Relaxed structures from a DFT study of the Si vacancy at the Si core of the basal 30° Shockley partial in SiC (P63mc)

They can include metastable forms and reference structures, such as a clean host or a free molecule. Learned potentials proposed many of the starting structures, and made any amorphous part.

The defect in the dipole's cell (C448Si447), relaxed in r2SCAN:
895
Lattice="19.1785 -20.1684 -0.681 18.2296 20.1684 0.7312 0 0 12.3107" pbc="T T T"
Si 11.872 0.266 0.049
Si 20.847 -2.185 0.141
C 15.408 -0.327 0.089
C 17.258 -17.956 0.188
Si 20.827 -17.332 0.195
C 20.881 -15.442 0.249
C 20.905 -5.342 0.247
Si 19.115 -4.72 0.234
C 19.074 -2.823 0.161
C 24.419 -2.824 0.218
Si 15.5 -2.216 0.196
C 15.545 -15.433 0.278
Si 19.107 -14.808 0.258
C 19.137 -12.912 0.29
C 24.499 -12.926 0.319
Si 15.58 -12.286 0.321
Si 20.922 -12.288 0.294
C 15.589 -10.402 0.324
C 20.929 -10.396 0.308
Si 17.366 -9.769 0.304
Si 22.711 -9.761 0.332
C 17.361 -7.876 0.289
C 22.705 -7.86 0.329
Si 15.582 -7.258 0.301
Si 20.921 -7.237 0.29
C 15.565 -5.372 0.275
Si 13.784 -4.754 0.313
Si 24.468 -4.706 0.3
C 13.748 -2.86 0.277
Si 10.25 -2.317 0.338
C 13.801 -12.902 0.356
C 10.251 -10.395 0.421
C 26.285 -10.402 0.394
Si 12.032 -9.776 0.372
C 12.03 -7.893 0.356
Si 10.25 -7.286 0.415
Si 26.281 -7.211 0.412
C 10.248 -5.413 0.421
C 26.273 -5.301 0.396
Si 26.153 -2.099 0.429
Si 28.067 -9.766 0.46
C 28.062 -7.854 0.49
Si 8.477 -4.785 0.495
C 8.485 -2.906 0.536
C 31.659 -5.344 0.605
Si 29.879 -4.689 0.556
C 29.914 -2.789 0.614
Si 8.665 0.248 0.594
C 3.213 -2.844 0.667
Si 4.993 -2.221 0.651
Si 31.727 -2.185 0.692
C 5.067 -0.327 0.75
C 31.828 -0.289 0.819
Si 3.317 0.312 0.778
Si 35.403 0.322 0.834
Si 30.076 0.361 0.87
C 3.419 2.203 0.875
Si 7.048 2.788 0.941
C 8.846 2.115 0.992
C 30.186 2.249 1.003
Si 33.728 2.847 0.953
C 7.088 4.685 1
Si 5.3 5.338 0.967
Si 7.109 7.861 1.047
Si 28.462 2.955 1.107
C 28.477 4.813 1.142
Si 10.698 5.298 1.126
Si 32.01 5.376 1.058
C 10.688 7.213 1.129
Si 26.696 5.396 1.216
C 26.701 7.28 1.217
Si 12.471 7.855 1.21
Si 28.48 7.898 1.162
C 12.46 9.756 1.22
Si 24.923 10.396 1.222
C 24.925 12.278 1.22
C 25.032 2.129 1.252
Si 23.254 2.818 1.35
C 12.499 4.684 1.261
C 23.196 4.723 1.31
Si 16.081 5.349 1.328
Si 21.414 5.357 1.336
C 16.052 7.246 1.285
C 21.387 7.254 1.306
Si 17.828 7.875 1.304
Si 23.153 7.89 1.277
C 17.815 9.765 1.292
C 23.147 9.771 1.261
Si 14.244 10.392 1.265
Si 19.594 10.397 1.29
C 14.245 12.294 1.286
C 19.598 12.292 1.299
Si 12.463 12.928 1.256
Si 17.821 12.916 1.309
Si 23.154 12.907 1.268
C 17.844 14.806 1.341
C 23.169 14.791 1.3
Si 16.071 15.44 1.342
Si 21.404 15.431 1.337
Si 25.196 0.111 1.423
C 14.346 2.19 1.423
C 19.72 2.215 1.42
Si 12.527 2.786 1.356
Si 17.929 2.836 1.424
C 17.871 4.725 1.356
C 16.119 17.336 1.401
Si 17.91 17.965 1.418
C 23.382 -0.332 1.537
Si 19.846 0.322 1.528
C 17.987 19.86 1.495
C 18.087 -0.318 1.571
Si 14.461 0.299 1.602
C 19.922 -17.959 1.719
Si 18.157 -17.328 1.735
C 16.404 -2.842 1.733
C 21.723 -2.833 1.714
Si 18.165 -2.207 1.688
Si 23.487 -2.207 1.715
C 12.67 -0.35 1.696
C 18.208 -15.439 1.79
Si 16.439 -14.804 1.818
Si 21.787 -14.815 1.798
C 21.815 -12.916 1.831
Si 18.248 -12.288 1.834
C 18.257 -10.399 1.842
Si 20.037 -9.765 1.843
C 14.693 -7.879 1.848
C 20.031 -7.867 1.831
Si 18.249 -7.249 1.821
C 18.23 -5.36 1.784
C 23.578 -5.341 1.841
Si 16.446 -4.736 1.795
Si 21.78 -4.722 1.791
Si 12.832 -2.233 1.809
C 16.466 -12.911 1.85
Si 12.917 -12.277 1.905
Si 23.603 -12.294 1.856
C 12.923 -10.399 1.902
C 23.606 -10.397 1.877
Si 14.699 -9.77 1.865
Si 25.39 -9.761 1.925
C 25.385 -7.851 1.938
Si 12.911 -7.266 1.883
Si 23.595 -7.233 1.877
C 12.895 -5.378 1.868
Si 11.114 -4.757 1.944
Si 27.188 -4.678 1.95
C 27.215 -2.773 1.917
Si 9.36 -9.777 1.969
C 9.359 -7.9 1.959
Si 7.586 -7.277 2.019
Si 28.964 -7.227 2.047
C 7.595 -5.401 2.045
C 11.069 -2.83 1.952
C 28.974 -5.325 2.068
Si 5.834 -4.75 2.105
Si 7.663 -2.259 2.118
Si 32.569 -4.718 2.165
C 5.872 -2.856 2.164
C 32.614 -2.819 2.229
Si 2.339 -2.208 2.217
Si 29.032 -2.166 2.16
C 7.823 -0.367 2.197
Si 34.414 -2.199 2.266
C 2.409 -0.313 2.294
Si 0.655 0.319 2.315
Si 6.021 0.287 2.279
Si 27.563 0.527 2.314
C 29.209 -0.283 2.404
C 34.493 -0.303 2.358
Si 32.728 0.332 2.388
C 6.121 2.175 2.447
Si 4.339 2.82 2.431
C 32.828 2.221 2.484
Si 31.076 2.863 2.547
C 4.39 4.713 2.49
Si 9.781 2.727 2.623
C 9.791 4.646 2.629
C 31.115 4.75 2.6
Si 7.999 5.31 2.564
C 8.005 7.222 2.591
C 27.609 2.337 2.668
Si 29.358 5.41 2.675
C 29.369 7.289 2.691
Si 9.79 7.85 2.659
C 9.784 9.756 2.688
Si 25.841 2.867 2.776
C 25.817 4.755 2.769
Si 13.397 5.33 2.802
Si 24.053 5.381 2.831
C 13.374 7.232 2.764
C 18.721 7.253 2.849
C 24.041 7.27 2.812
Si 15.153 7.867 2.813
Si 20.494 7.88 2.842
Si 25.813 7.894 2.764
C 15.14 9.76 2.809
C 20.483 9.767 2.826
C 25.812 9.771 2.751
Si 11.567 10.393 2.752
Si 16.922 10.395 2.829
Si 22.259 10.4 2.805
C 11.566 12.299 2.78
C 16.925 12.293 2.843
C 22.263 12.289 2.809
Si 15.145 12.918 2.834
Si 20.49 12.914 2.838
C 11.61 2.136 2.899
C 22.371 2.215 2.914
Si 20.59 2.841 2.944
C 15.194 4.714 2.868
C 20.533 4.73 2.888
Si 18.75 5.358 2.887
C 15.167 14.811 2.866
C 20.51 14.802 2.87
Si 18.741 15.436 2.889
C 18.785 17.331 2.946
Si 22.474 0.322 3.045
C 17.046 2.206 2.973
Si 15.246 2.824 2.95
C 15.417 -0.333 3.132
C 20.718 -0.314 3.095
C 26.083 -0.292 3.08
Si 17.167 0.311 3.087
C 19.053 -2.833 3.247
Si 20.817 -2.201 3.225
C 17.257 -17.956 3.263
Si 20.828 -17.333 3.271
C 20.882 -15.442 3.327
Si 19.107 -14.809 3.335
C 15.566 -5.373 3.348
C 20.894 -5.357 3.335
Si 19.106 -4.728 3.316
C 13.748 -2.865 3.334
C 24.45 -2.803 3.29
Si 15.5 -2.221 3.26
Si 11.797 0.256 3.298
C 15.544 -15.434 3.354
C 13.801 -12.903 3.433
C 19.136 -12.913 3.368
C 24.496 -12.923 3.397
Si 15.58 -12.287 3.396
Si 20.921 -12.289 3.371
C 15.589 -10.402 3.398
C 20.928 -10.397 3.385
Si 12.032 -9.775 3.448
Si 17.367 -9.77 3.381
Si 22.711 -9.764 3.411
C 12.031 -7.893 3.433
C 17.362 -7.877 3.365
C 22.703 -7.865 3.41
Si 15.582 -7.259 3.378
Si 20.917 -7.245 3.373
Si 13.785 -4.756 3.385
Si 24.476 -4.701 3.38
Si 26.248 -2.152 3.367
C 10.252 -10.393 3.498
C 26.285 -10.404 3.474
Si 28.068 -9.769 3.538
Si 10.25 -7.287 3.483
Si 26.281 -7.22 3.491
C 10.247 -5.416 3.492
C 26.277 -5.315 3.472
C 28.064 -7.858 3.568
Si 8.474 -4.79 3.584
Si 29.884 -4.698 3.64
C 8.474 -2.917 3.647
Si 10.23 -2.315 3.599
C 31.664 -5.347 3.683
C 3.213 -2.844 3.738
C 29.923 -2.796 3.707
Si 4.994 -2.221 3.72
Si 31.732 -2.185 3.779
C 5.076 -0.326 3.793
Si 3.321 0.312 3.835
Si 8.594 0.263 3.843
C 31.823 -0.29 3.919
Si 35.403 0.322 3.91
C 3.421 2.202 3.949
Si 30.06 0.358 3.981
Si 7.034 2.803 4.026
Si 33.726 2.846 4.028
Si 5.296 5.343 4.046
C 8.811 2.139 4.088
C 30.19 2.24 4.09
C 7.08 4.695 4.079
Si 32.01 5.375 4.134
Si 7.108 7.86 4.126
C 10.22 -0.505 4.161
Si 28.459 2.911 4.202
C 28.474 4.789 4.223
Si 10.7 5.297 4.201
C 10.689 7.212 4.206
Si 28.48 7.901 4.237
C 12.505 4.689 4.333
Si 26.702 5.398 4.293
C 26.703 7.282 4.293
Si 12.472 7.853 4.288
C 12.462 9.753 4.3
C 23.147 9.773 4.337
Si 14.245 10.391 4.343
Si 24.924 10.396 4.298
C 24.926 12.28 4.296
Si 12.466 12.925 4.333
Si 23.155 12.908 4.343
C 24.996 2.248 4.365
Si 12.541 2.796 4.428
Si 23.227 2.859 4.432
C 17.867 4.724 4.435
C 23.181 4.747 4.388
Si 16.078 5.348 4.406
Si 21.405 5.37 4.413
C 16.051 7.246 4.363
C 21.382 7.262 4.383
Si 17.827 7.876 4.381
Si 23.152 7.892 4.353
C 17.814 9.765 4.37
Si 19.593 10.398 4.368
C 14.247 12.293 4.364
C 19.598 12.292 4.376
Si 17.821 12.916 4.387
C 17.844 14.806 4.419
C 23.169 14.792 4.373
Si 16.071 15.44 4.419
Si 21.404 15.431 4.412
Si 25.105 0.361 4.519
C 14.363 2.192 4.496
C 19.712 2.214 4.5
Si 17.923 2.835 4.503
C 16.119 17.336 4.478
Si 17.91 17.965 4.495
C 23.363 -0.298 4.599
Si 19.809 0.319 4.615
C 17.986 19.86 4.572
C 18.053 -0.32 4.658
Si 14.548 0.298 4.665
C 19.924 -17.96 4.796
Si 18.157 -17.33 4.812
C 16.387 -2.841 4.815
C 21.734 -2.823 4.783
Si 18.148 -2.208 4.771
Si 23.505 -2.181 4.781
C 12.855 -0.365 4.754
C 18.208 -15.439 4.868
Si 16.438 -14.805 4.895
Si 21.784 -14.811 4.877
C 16.465 -12.911 4.928
C 21.813 -12.913 4.909
Si 18.247 -12.289 4.911
Si 23.602 -12.293 4.935
C 18.256 -10.4 4.92
Si 14.704 -9.775 4.943
Si 20.035 -9.767 4.922
C 14.705 -7.892 4.926
C 20.028 -7.871 4.913
Si 18.245 -7.251 4.9
C 12.929 -5.417 4.945
C 18.223 -5.362 4.866
C 23.579 -5.339 4.915
Si 16.438 -4.736 4.875
Si 21.783 -4.718 4.865
Si 12.879 -2.26 4.883
Si 12.918 -12.274 4.981
C 12.925 -10.396 4.98
C 23.607 -10.396 4.957
Si 9.362 -9.772 5.046
Si 25.391 -9.76 5.005
C 9.362 -7.892 5.038
C 25.385 -7.849 5.02
Si 12.929 -7.285 4.96
Si 23.595 -7.232 4.954
Si 11.154 -4.837 5.018
Si 27.184 -4.667 5.02
C 11.17 -3.007 5.021
C 27.195 -2.748 4.964
Si 7.585 -7.279 5.098
Si 28.962 -7.226 5.124
C 7.587 -5.405 5.125
C 28.969 -5.322 5.147
Si 5.824 -4.756 5.183
Si 32.572 -4.72 5.244
C 5.84 -2.869 5.244
Si 7.6 -2.251 5.2
Si 29.01 -2.147 5.243
C 32.621 -2.823 5.309
Si 2.345 -2.208 5.294
Si 34.418 -2.199 5.345
C 7.613 -0.357 5.297
C 2.427 -0.313 5.37
C 34.505 -0.304 5.435
Si 0.662 0.318 5.392
Si 5.925 0.303 5.37
C 29.137 -0.258 5.508
Si 32.748 0.333 5.461
C 6.097 2.189 5.527
Si 4.328 2.832 5.511
C 32.835 2.221 5.562
Si 31.085 2.865 5.623
C 4.384 4.721 5.568
Si 8.001 5.311 5.641
Si 9.8 2.74 5.69
C 9.796 4.653 5.706
C 31.118 4.752 5.676
Si 29.362 5.418 5.742
C 8.006 7.223 5.67
Si 9.791 7.849 5.737
C 27.582 2.365 5.761
C 13.373 7.23 5.844
C 29.371 7.295 5.763
Si 25.814 7.899 5.841
C 9.784 9.756 5.767
C 25.814 9.776 5.828
Si 11.566 10.393 5.83
C 10.247 -0.514 5.902
Si 25.832 2.928 5.87
C 15.192 4.713 5.95
C 25.817 4.795 5.857
Si 13.395 5.326 5.884
Si 24.048 5.399 5.908
C 18.72 7.255 5.927
C 24.039 7.283 5.889
Si 15.152 7.866 5.891
Si 20.492 7.884 5.92
C 15.14 9.76 5.888
C 20.483 9.77 5.905
Si 16.922 10.395 5.908
Si 22.26 10.401 5.882
C 11.565 12.301 5.858
C 16.926 12.292 5.922
C 22.264 12.291 5.886
Si 15.146 12.917 5.912
Si 20.491 12.915 5.916
C 15.169 14.81 5.944
C 20.511 14.803 5.948
C 11.641 2.155 5.958
C 22.362 2.229 5.995
Si 15.242 2.823 6.032
Si 20.583 2.847 6.024
C 20.529 4.736 5.965
Si 18.747 5.361 5.965
Si 18.742 15.437 5.967
C 18.787 17.333 6.024
C 25.931 -0.289 6.075
Si 22.459 0.335 6.118
C 17.044 2.207 6.057
C 15.409 -0.328 6.248
C 20.714 -0.312 6.171
Si 11.874 0.266 6.205
Si 17.163 0.313 6.193
Si 27.567 0.551 6.153
C 17.258 -17.956 6.342
Si 20.827 -17.332 6.35
C 19.056 -2.832 6.321
Si 20.822 -2.199 6.299
C 15.544 -15.434 6.433
C 20.881 -15.442 6.405
Si 19.107 -14.808 6.413
C 19.136 -12.912 6.446
Si 20.921 -12.288 6.45
C 17.361 -7.876 6.446
C 15.564 -5.373 6.432
C 20.897 -5.352 6.411
Si 19.107 -4.727 6.393
C 13.748 -2.861 6.434
C 24.428 -2.802 6.362
Si 15.499 -2.217 6.354
Si 26.196 -2.13 6.401
C 13.8 -12.902 6.511
C 24.499 -12.926 6.475
Si 15.58 -12.286 6.475
C 15.589 -10.402 6.479
C 20.929 -10.396 6.465
Si 12.034 -9.774 6.527
Si 17.366 -9.769 6.46
Si 22.711 -9.761 6.489
C 12.031 -7.891 6.511
C 22.704 -7.86 6.489
Si 15.582 -7.258 6.457
Si 20.917 -7.242 6.451
Si 13.784 -4.754 6.469
Si 24.469 -4.695 6.455
Si 10.251 -2.317 6.494
C 10.254 -10.391 6.576
C 26.285 -10.402 6.552
Si 28.067 -9.765 6.617
C 28.062 -7.852 6.646
Si 10.251 -7.285 6.57
Si 26.282 -7.206 6.571
C 10.248 -5.413 6.577
C 26.277 -5.291 6.552
Si 8.477 -4.785 6.651
Si 29.883 -4.692 6.715
C 8.486 -2.906 6.691
Si 8.666 0.248 6.749
C 31.662 -5.345 6.761
C 3.212 -2.844 6.822
C 29.922 -2.794 6.779
Si 4.992 -2.222 6.806
Si 31.736 -2.188 6.853
C 5.067 -0.327 6.905
Si 3.317 0.312 6.933
C 31.859 -0.293 6.988
Si 35.403 0.322 6.99
C 3.418 2.203 7.03
Si 30.122 0.353 7.056
C 8.847 2.115 7.147
Si 7.048 2.787 7.096
Si 33.728 2.846 7.108
Si 5.3 5.338 7.123
C 30.195 2.248 7.164
C 7.088 4.685 7.155
Si 32.009 5.376 7.212
Si 7.109 7.862 7.204
Si 28.477 2.978 7.274
C 28.486 4.831 7.298
Si 10.698 5.298 7.282
C 10.688 7.213 7.286
Si 28.483 7.904 7.316
C 24.994 2.265 7.436
C 12.499 4.685 7.417
Si 26.706 5.419 7.377
C 16.052 7.247 7.441
C 26.704 7.296 7.375
Si 12.471 7.855 7.367
Si 23.151 7.896 7.432
C 12.461 9.756 7.378
C 17.815 9.766 7.449
C 23.147 9.775 7.416
Si 14.244 10.392 7.421
Si 19.593 10.399 7.446
Si 24.924 10.397 7.377
C 14.246 12.294 7.442
C 24.925 12.279 7.375
Si 12.465 12.927 7.411
Si 23.154 12.908 7.423
Si 12.528 2.786 7.512
Si 23.225 2.874 7.509
C 17.869 4.726 7.513
C 23.18 4.758 7.464
Si 16.079 5.35 7.485
Si 21.403 5.374 7.491
C 21.381 7.265 7.46
Si 17.827 7.877 7.46
C 19.598 12.293 7.455
Si 17.821 12.916 7.465
C 17.843 14.806 7.497
C 23.169 14.791 7.455
Si 16.07 15.441 7.498
Si 21.404 15.431 7.493
Si 25.062 0.375 7.607
C 14.346 2.191 7.58
C 19.715 2.217 7.581
Si 17.925 2.837 7.582
C 16.117 17.337 7.559
Si 17.91 17.965 7.574
C 17.987 19.86 7.65
C 18.085 -0.318 7.744
C 23.347 -0.293 7.681
Si 19.839 0.325 7.704
Si 14.462 0.3 7.76
C 19.922 -17.959 7.874
Si 18.157 -17.328 7.891
C 18.208 -15.439 7.945
C 18.23 -5.36 7.946
Si 21.784 -4.711 7.943
C 16.404 -2.842 7.894
C 21.735 -2.818 7.86
Si 18.164 -2.207 7.851
Si 23.503 -2.174 7.86
C 12.67 -0.35 7.853
Si 16.439 -14.804 7.973
Si 21.788 -14.814 7.954
C 16.466 -12.911 8.005
C 21.815 -12.915 7.987
Si 18.247 -12.288 7.989
Si 23.604 -12.292 8.012
C 18.257 -10.399 7.998
C 23.608 -10.394 8.034
Si 14.7 -9.769 8.021
Si 20.036 -9.764 8.001
C 14.693 -7.878 8.004
C 20.031 -7.866 7.992
Si 12.912 -7.265 8.039
Si 18.248 -7.248 7.979
Si 23.595 -7.225 8.033
C 12.895 -5.377 8.024
C 23.581 -5.329 7.996
Si 16.445 -4.736 7.953
C 27.177 -2.66 8.044
Si 12.833 -2.233 7.965
Si 12.919 -12.273 8.061
C 12.925 -10.396 8.058
Si 9.361 -9.775 8.124
Si 25.391 -9.755 8.083
C 9.36 -7.899 8.115
C 25.386 -7.84 8.098
Si 11.113 -4.757 8.099
Si 27.174 -4.621 8.101
C 11.069 -2.83 8.107
Si 7.586 -7.277 8.175
Si 28.955 -7.212 8.202
C 7.594 -5.401 8.2
C 28.958 -5.3 8.224
Si 5.834 -4.75 8.26
Si 32.567 -4.717 8.324
C 5.872 -2.856 8.319
Si 7.662 -2.259 8.273
Si 29.028 -2.138 8.317
C 32.611 -2.82 8.392
Si 2.339 -2.208 8.372
Si 34.414 -2.199 8.426
C 7.823 -0.367 8.352
C 2.409 -0.313 8.449
Si 6.02 0.287 8.434
C 34.501 -0.304 8.52
Si 0.655 0.319 8.471
Si 27.594 0.575 8.531
C 29.245 -0.273 8.602
Si 32.741 0.332 8.554
C 6.121 2.175 8.602
C 32.834 2.221 8.643
Si 4.338 2.82 8.586
C 4.39 4.713 8.645
Si 31.084 2.866 8.707
Si 7.999 5.31 8.719
C 8.006 7.223 8.747
C 27.621 2.395 8.834
Si 9.781 2.728 8.778
C 9.791 4.646 8.785
C 31.118 4.754 8.757
Si 29.364 5.422 8.832
C 29.372 7.298 8.847
Si 9.79 7.852 8.815
C 9.783 9.759 8.844
Si 25.851 2.921 8.94
C 25.822 4.791 8.936
C 13.374 7.233 8.921
Si 25.814 7.901 8.923
C 25.813 9.775 8.908
Si 11.564 10.398 8.908
C 11.56 12.308 8.936
C 15.194 4.714 9.025
C 20.531 4.735 9.043
Si 13.397 5.33 8.958
Si 18.749 5.361 9.044
Si 24.053 5.396 8.987
C 18.721 7.255 9.005
C 24.04 7.281 8.968
Si 15.153 7.867 8.969
Si 20.493 7.883 8.999
C 15.14 9.761 8.966
C 20.483 9.769 8.983
Si 16.921 10.396 8.986
Si 22.259 10.401 8.961
C 16.925 12.293 9
C 22.263 12.29 8.964
Si 15.144 12.918 8.99
Si 20.49 12.915 8.994
C 15.166 14.812 9.023
C 20.51 14.802 9.026
Si 18.741 15.437 9.045
C 11.609 2.136 9.054
C 17.046 2.207 9.132
C 22.365 2.236 9.067
Si 15.245 2.824 9.107
Si 20.585 2.847 9.102
C 18.785 17.331 9.102
Si 22.532 0.356 9.223
C 15.417 -0.332 9.292
C 20.764 -0.3 9.276
C 25.957 -0.12 9.271
Si 17.168 0.313 9.252
C 17.259 -17.956 9.421
Si 20.829 -17.333 9.426
C 19.072 -2.823 9.405
C 24.453 -2.773 9.431
Si 15.5 -2.22 9.418
Si 20.843 -2.185 9.384
C 15.545 -15.432 9.511
C 20.882 -15.442 9.482
Si 19.107 -14.808 9.49
C 19.137 -12.912 9.523
Si 20.922 -12.288 9.527
C 20.929 -10.397 9.541
Si 17.367 -9.769 9.537
C 17.361 -7.876 9.522
Si 15.582 -7.258 9.534
Si 20.92 -7.234 9.531
C 15.565 -5.373 9.506
C 20.904 -5.338 9.495
Si 13.785 -4.756 9.541
Si 19.113 -4.72 9.473
Si 24.478 -4.673 9.531
C 13.749 -2.864 9.491
Si 26.197 -2.024 9.518
Si 11.796 0.256 9.453
C 13.801 -12.901 9.589
C 24.497 -12.922 9.552
Si 15.581 -12.286 9.552
C 15.59 -10.401 9.554
C 26.285 -10.401 9.628
Si 12.033 -9.774 9.603
Si 22.711 -9.761 9.566
C 12.031 -7.892 9.588
C 22.704 -7.86 9.564
Si 10.25 -7.287 9.639
Si 26.283 -7.196 9.648
C 10.246 -5.415 9.647
C 26.278 -5.272 9.629
C 10.253 -10.391 9.655
Si 28.066 -9.762 9.694
C 28.061 -7.846 9.723
Si 8.474 -4.79 9.739
C 31.654 -5.341 9.84
Si 29.872 -4.684 9.798
C 8.473 -2.916 9.802
Si 10.23 -2.315 9.754
C 3.213 -2.844 9.893
C 29.898 -2.788 9.87
Si 4.994 -2.221 9.876
Si 31.72 -2.181 9.94
C 5.076 -0.326 9.949
Si 3.321 0.312 9.99
Si 8.593 0.263 9.998
C 31.829 -0.288 10.087
Si 35.407 0.322 10.069
Si 30.066 0.365 10.149
C 3.421 2.202 10.104
C 8.811 2.139 10.243
C 30.195 2.249 10.249
Si 7.033 2.803 10.181
Si 33.729 2.848 10.186
C 7.08 4.696 10.234
Si 5.296 5.344 10.201
C 10.219 -0.505 10.317
Si 32.012 5.378 10.291
Si 7.109 7.862 10.281
Si 28.47 2.94 10.36
C 28.481 4.81 10.383
Si 10.7 5.298 10.356
C 10.689 7.214 10.361
Si 12.471 7.855 10.444
Si 28.482 7.904 10.396
C 25.17 0.577 10.486
C 25.014 2.145 10.46
C 12.504 4.689 10.488
C 23.195 4.738 10.54
Si 26.705 5.408 10.458
C 16.052 7.246 10.519
C 21.386 7.258 10.537
C 26.704 7.289 10.455
Si 17.828 7.876 10.538
Si 23.153 7.893 10.51
C 12.46 9.758 10.455
C 17.815 9.766 10.526
C 23.147 9.774 10.494
Si 14.243 10.393 10.499
Si 19.594 10.398 10.525
Si 24.924 10.398 10.455
C 14.243 12.296 10.52
C 19.598 12.292 10.533
C 24.926 12.28 10.452
Si 12.461 12.931 10.489
Si 17.821 12.916 10.543
Si 23.155 12.908 10.499
C 23.169 14.792 10.529
Si 12.54 2.797 10.583
Si 23.244 2.844 10.575
C 17.869 4.725 10.591
Si 16.079 5.349 10.563
Si 21.412 5.364 10.568
C 17.844 14.806 10.575
Si 16.071 15.44 10.576
Si 21.404 15.431 10.568
C 16.119 17.336 10.636
C 14.362 2.192 10.652
C 19.716 2.217 10.658
Si 17.925 2.835 10.66
Si 17.911 17.965 10.652
C 17.989 19.86 10.73
C 18.07 -0.314 10.817
C 23.671 -0.171 10.761
Si 14.545 0.299 10.821
Si 19.835 0.324 10.779
C 21.79 -2.768 10.937
Si 18.159 -2.203 10.926
Si 23.593 -2.113 10.941
C 12.853 -0.365 10.909
C 19.925 -17.96 10.952
Si 18.158 -17.329 10.969
C 18.209 -15.439 11.024
Si 21.785 -14.811 11.032
C 18.227 -5.357 11.02
Si 16.441 -4.733 11.03
Si 21.808 -4.689 11.019
C 16.395 -2.838 10.97
Si 12.878 -2.26 11.039
Si 16.44 -14.804 11.051
C 16.466 -12.91 11.084
C 21.814 -12.913 11.064
Si 12.919 -12.274 11.139
Si 18.247 -12.288 11.067
Si 23.603 -12.292 11.09
C 12.925 -10.396 11.135
C 18.257 -10.399 11.075
C 23.607 -10.395 11.111
Si 14.704 -9.775 11.099
Si 20.036 -9.764 11.077
C 14.704 -7.892 11.082
C 20.029 -7.867 11.066
Si 12.928 -7.285 11.116
Si 18.246 -7.247 11.055
Si 23.596 -7.228 11.105
C 12.928 -5.417 11.101
C 23.588 -5.335 11.063
Si 9.361 -9.773 11.203
Si 25.391 -9.757 11.158
C 9.362 -7.892 11.193
C 25.386 -7.844 11.17
Si 11.154 -4.837 11.174
Si 27.153 -4.611 11.191
C 11.17 -3.007 11.177
C 27.127 -2.619 11.166
Si 7.585 -7.279 11.254
Si 28.95 -7.21 11.281
C 7.587 -5.406 11.28
C 28.947 -5.294 11.303
Si 5.824 -4.756 11.339
Si 32.569 -4.718 11.399
C 5.84 -2.869 11.399
Si 7.599 -2.251 11.355
Si 2.346 -2.208 11.45
Si 28.977 -2.121 11.401
C 32.617 -2.823 11.464
Si 34.416 -2.199 11.5
C 7.612 -0.357 11.452
C 2.428 -0.313 11.526
Si 0.663 0.318 11.548
Si 5.925 0.303 11.525
C 34.505 -0.304 11.594
C 29.06 -0.237 11.641
Si 32.749 0.334 11.62
C 6.097 2.189 11.682
C 32.836 2.223 11.72
Si 4.328 2.832 11.667
C 4.384 4.721 11.723
Si 9.8 2.741 11.845
Si 31.086 2.869 11.78
C 31.12 4.755 11.834
Si 8.001 5.311 11.796
C 8.006 7.223 11.824
C 27.58 2.367 11.893
C 9.796 4.654 11.861
Si 29.364 5.42 11.904
C 29.372 7.295 11.924
Si 9.79 7.851 11.892
C 9.783 9.758 11.92
Si 25.821 2.879 12.005
C 25.806 4.764 12.004
Si 13.395 5.327 12.039
C 13.373 7.23 11.998
C 24.039 7.274 12.046
Si 15.153 7.866 12.046
Si 25.812 7.898 11.999
C 15.139 9.761 12.043
C 25.812 9.775 11.985
Si 11.563 10.399 11.985
Si 22.26 10.4 12.039
C 11.557 12.311 12.013
C 22.264 12.29 12.042
C 10.246 -0.514 12.057
Si 27.34 0.543 12.105
C 11.64 2.155 12.114
C 22.379 2.23 12.143
C 15.192 4.713 12.105
C 20.536 4.731 12.12
Si 18.752 5.359 12.12
Si 24.05 5.387 12.065
C 18.723 7.253 12.082
Si 20.496 7.878 12.076
C 20.485 9.766 12.061
Si 16.921 10.395 12.063
C 16.924 12.292 12.077
Si 15.145 12.918 12.067
Si 20.491 12.915 12.072
C 15.167 14.811 12.099
C 20.512 14.803 12.103
Si 18.742 15.437 12.122
C 17.043 2.207 12.212
Si 15.242 2.823 12.187
Si 20.595 2.843 12.178
C 18.789 17.332 12.18
C 20.784 -0.299 12.312
Si 17.163 0.313 12.343
Si 22.572 0.351 12.264
